Relaxed structures: Zr2NiAu

In Zr2NiAu, every Ni atom was replaced by Fe or Ir. Each began in the structure of Zr2NiAu, and the atoms and the lattice relaxed within its symmetry.

Zr2FeAu (Pmc21), relaxed in PBEsol:
{"group": "Pmc2_1", "cell": {"a": 4.275, "b": 5.546, "c": 6.034}, "sites": [["Au", "2b", 0.5, 0.0962, 0.7087], ["Fe", "2a", 0, 0.4231, 0.6298], ["Zr", "2a", 0, 0.1539, 0.0077], ["Zr", "2b", 0.5, 0.4094, 0.3469]]}

Zr2FeAu (Pmc21), relaxed in HSE06:
{"group": "Pmc2_1", "cell": {"a": 4.325, "b": 5.594, "c": 6.048}, "sites": [["Au", "2b", 0.5, 0.095, 0.7083], ["Fe", "2a", 0, 0.4282, 0.6281], ["Zr", "2a", 0, 0.158, 0.008], ["Zr", "2b", 0.5, 0.4136, 0.3485]]}

Zr2IrAu (Pmc21), relaxed in PBEsol:
{"group": "Pmc2_1", "cell": {"a": 4.394, "b": 5.53, "c": 6.235}, "sites": [["Au", "2b", 0.5, 0.0854, 0.7125], ["Ir", "2a", 0, 0.4053, 0.6294], ["Zr", "2a", 0, 0.1362, 0.004], ["Zr", "2b", 0.5, 0.4085, 0.3471]]}

Zr2IrAu (Pmc21), relaxed in HSE06:
{"group": "Pmc2_1", "cell": {"a": 4.438, "b": 5.59, "c": 6.209}, "sites": [["Au", "2b", 0.5, 0.0858, 0.7106], ["Ir", "2a", 0, 0.4076, 0.6292], ["Zr", "2a", 0, 0.1385, 0.0053], ["Zr", "2b", 0.5, 0.411, 0.348]]}

Zr2IrAu (Pmc21), held on the lattice of Zr2NiAu, relaxed in r2SCAN:
{"group": "Pmc2_1", "cell": {"a": 4.24, "b": 5.504, "c": 6.36}, "sites": [["Au", "2b", 0.5, 0.0839, 0.714], ["Ir", "2a", 0, 0.4105, 0.6296], ["Zr", "2a", 0, 0.133, 0.0004], ["Zr", "2b", 0.5, 0.4058, 0.349]]}

Zr2IrAu (Pmc21), held on the lattice of Zr2NiAu, relaxed in PBEsol:
{"group": "Pmc2_1", "cell": {"a": 4.222, "b": 5.473, "c": 6.253}, "sites": [["Au", "2b", 0.5, 0.0857, 0.7149], ["Ir", "2a", 0, 0.4067, 0.6283], ["Zr", "2a", 0, 0.1338, 0.0027], ["Zr", "2b", 0.5, 0.405, 0.3472]]}

Zr2IrAu (Pmc21), held on the lattice of Zr2NiAu, relaxed in HSE06:
{"group": "Pmc2_1", "cell": {"a": 4.276, "b": 5.489, "c": 6.299}, "sites": [["Au", "2b", 0.5, 0.0849, 0.7134], ["Ir", "2a", 0, 0.4092, 0.629], ["Zr", "2a", 0, 0.1336, 0.0021], ["Zr", "2b", 0.5, 0.4079, 0.3485]]}
